Relaxed structures: Fm-3m Li2S(111) on P63mc PbI2(0001) [4H polytype]

4 cells of Li2S(111) on 3 of PbI2(0001), with [1-10] along [1-100]; the film is strained by −1.1% and −1.1% in the plane and +0.5% along its normal. The learned potential PET-MAD placed the film on the substrate, for up to three pairs of terminations. DFT then relaxed up to 6 Å on each side of the interface, with the rest of the substrate held and the rest of the film rigid, and the same atoms of each slab alone.

The interface (24 I, 48 Li, 12 Pb and 24 S atoms), relaxed in r2SCAN+rVV10:
108
Lattice="0 7.915 0 -6.8545 -3.9575 0 0 0 60.48" pbc="T T F"
I -4.572 2.634 7.424
I -0.002 2.634 7.424
I -2.287 6.591 7.424
Pb -2.286 1.314 9.309
Pb -4.57 5.271 9.309
Pb -0.001 5.271 9.309
I -4.574 -0.005 11.186
I -2.289 3.953 11.186
I -0.004 7.91 11.186
I -4.57 -2.638 14.515
I -2.285 1.319 14.515
I 0 5.277 14.515
Pb -2.285 -1.319 16.397
Pb -4.57 2.638 16.397
Pb 0 2.638 16.397
I -4.57 0 18.278
I 0 0 18.278
I -2.285 3.958 18.278
I -2.285 -1.319 21.576
I -4.57 2.638 21.576
I 0 2.638 21.576
Pb -4.57 -2.638 23.458
Pb -2.285 1.319 23.458
Pb 0 5.277 23.458
I -4.57 0 25.339
I 0 0 25.339
I -2.285 3.958 25.339
I -4.575 -2.566 28.583
I -2.265 1.342 28.58
I -0.044 5.283 28.579
Pb -2.281 -1.272 30.436
Pb -4.594 2.666 30.423
Pb -0.007 2.664 30.48
I -4.579 0.081 32.317
I -2.322 3.98 32.31
I -6.826 3.958 32.35
Li -5.408 -2.651 35.267
Li -1.978 -0.668 35.277
Li -5.402 1.299 35.253
Li -1.979 3.288 35.256
S -4.258 -0.682 36.002
S -0.84 1.317 35.976
S -4.268 3.283 35.958
S -0.83 5.27 35.962
Li -6.549 -0.666 36.833
Li -3.124 1.313 36.832
Li -6.546 3.288 36.825
Li -3.115 5.257 36.829
Li -0.837 1.312 38.443
Li -4.265 3.287 38.438
Li -0.834 5.269 38.439
Li -4.261 -0.674 38.452
S -6.548 -0.667 39.287
S -3.121 1.311 39.286
S -6.548 3.29 39.282
S -3.118 5.264 39.285
Li -5.404 -2.647 40.11
Li -1.977 -0.668 40.11
Li -5.404 1.311 40.11
Li -1.977 3.29 40.11
Li -6.546 -0.668 41.748
Li -3.119 1.311 41.748
Li -6.546 3.29 41.748
Li -3.119 5.269 41.748
S -5.404 -2.647 42.572
S -1.976 -0.668 42.572
S -5.404 1.311 42.572
S -1.976 3.29 42.572
Li -4.262 -0.668 43.395
Li -0.835 1.311 43.395
Li -4.262 3.29 43.395
Li -0.835 5.269 43.395
Li -5.404 -2.647 45.033
Li -1.977 -0.668 45.033
Li -5.404 1.311 45.033
Li -1.977 3.29 45.033
S -4.261 -0.668 45.857
S -0.834 1.311 45.857
S -4.261 3.29 45.857
S -0.834 5.269 45.857
Li -6.547 -0.668 46.68
Li -3.119 1.311 46.68
Li -6.547 3.29 46.68
Li -3.119 5.269 46.68
Li -4.262 -0.668 48.318
Li -0.834 1.311 48.318
Li -4.262 3.29 48.318
Li -0.834 5.268 48.318
S -6.548 -0.669 49.124
S -3.121 1.31 49.124
S -6.548 3.289 49.124
S -3.121 5.267 49.124
Li -5.407 -2.65 49.959
Li -1.979 -0.671 49.959
Li -5.407 1.308 49.959
Li -1.979 3.287 49.959
Li -6.542 -0.666 51.569
Li -3.114 1.313 51.569
Li -6.542 3.292 51.569
Li -3.114 5.27 51.569
S -5.403 -2.649 52.431
S -1.975 -0.67 52.431
S -5.403 1.308 52.431
S -1.975 3.287 52.431
Li -4.261 -0.67 53.115
Li -0.834 1.308 53.115
Li -4.261 3.287 53.115
Li -0.834 5.266 53.115

The strained slab of Fm-3m Li2S(111) alone (48 Li and 24 S atoms), relaxed in r2SCAN+rVV10:
72
Lattice="0 7.915 0 -6.8545 -3.9575 0 0 0 32" pbc="T T F"
Li -5.405 -2.642 7.106
Li -1.98 -0.667 7.107
Li -5.406 1.315 7.109
Li -1.98 3.295 7.104
S -4.262 -0.665 7.788
S -0.835 1.315 7.784
S -4.262 3.294 7.788
S -0.835 5.272 7.786
Li -6.551 -0.663 8.64
Li -3.118 1.315 8.639
Li -6.549 3.295 8.635
Li -3.12 5.27 8.642
Li -4.262 -0.667 10.248
Li -0.835 1.312 10.249
Li -0.835 5.27 10.249
Li -4.265 3.288 10.251
S -6.547 -0.666 11.085
S -3.12 1.312 11.086
S -6.548 3.292 11.084
S -3.119 5.268 11.086
Li -5.406 -2.645 11.891
Li -1.978 -0.667 11.891
Li -5.406 1.312 11.891
Li -1.978 3.291 11.891
Li -6.548 -0.667 13.528
Li -3.12 1.312 13.528
Li -6.548 3.291 13.528
Li -3.12 5.27 13.528
S -5.405 -2.645 14.353
S -1.978 -0.667 14.353
S -5.405 1.312 14.353
S -1.978 3.291 14.353
Li -4.263 -0.667 15.176
Li -0.836 1.312 15.176
Li -4.263 3.291 15.176
Li -0.836 5.27 15.176
Li -5.405 -2.645 16.813
Li -1.978 -0.667 16.813
Li -5.405 1.312 16.813
Li -1.978 3.291 16.813
S -4.263 -0.667 17.637
S -0.835 1.312 17.637
S -4.263 3.291 17.637
S -0.835 5.27 17.637
Li -6.548 -0.667 18.461
Li -3.121 1.312 18.461
Li -6.548 3.291 18.461
Li -3.121 5.27 18.461
Li -4.263 -0.667 20.098
Li -0.836 1.312 20.098
Li -4.263 3.291 20.098
Li -0.836 5.27 20.098
S -6.549 -0.668 20.905
S -3.122 1.311 20.905
S -6.549 3.29 20.905
S -3.122 5.269 20.905
Li -5.408 -2.648 21.74
Li -1.98 -0.67 21.74
Li -5.408 1.309 21.74
Li -1.98 3.288 21.74
Li -6.543 -0.665 23.349
Li -3.115 1.314 23.349
Li -6.543 3.293 23.349
Li -3.115 5.271 23.349
S -5.404 -2.648 24.212
S -1.977 -0.669 24.212
S -5.404 1.309 24.212
S -1.977 3.288 24.212
Li -4.263 -0.669 24.896
Li -0.835 1.309 24.896
Li -4.263 3.288 24.896
Li -0.835 5.267 24.896
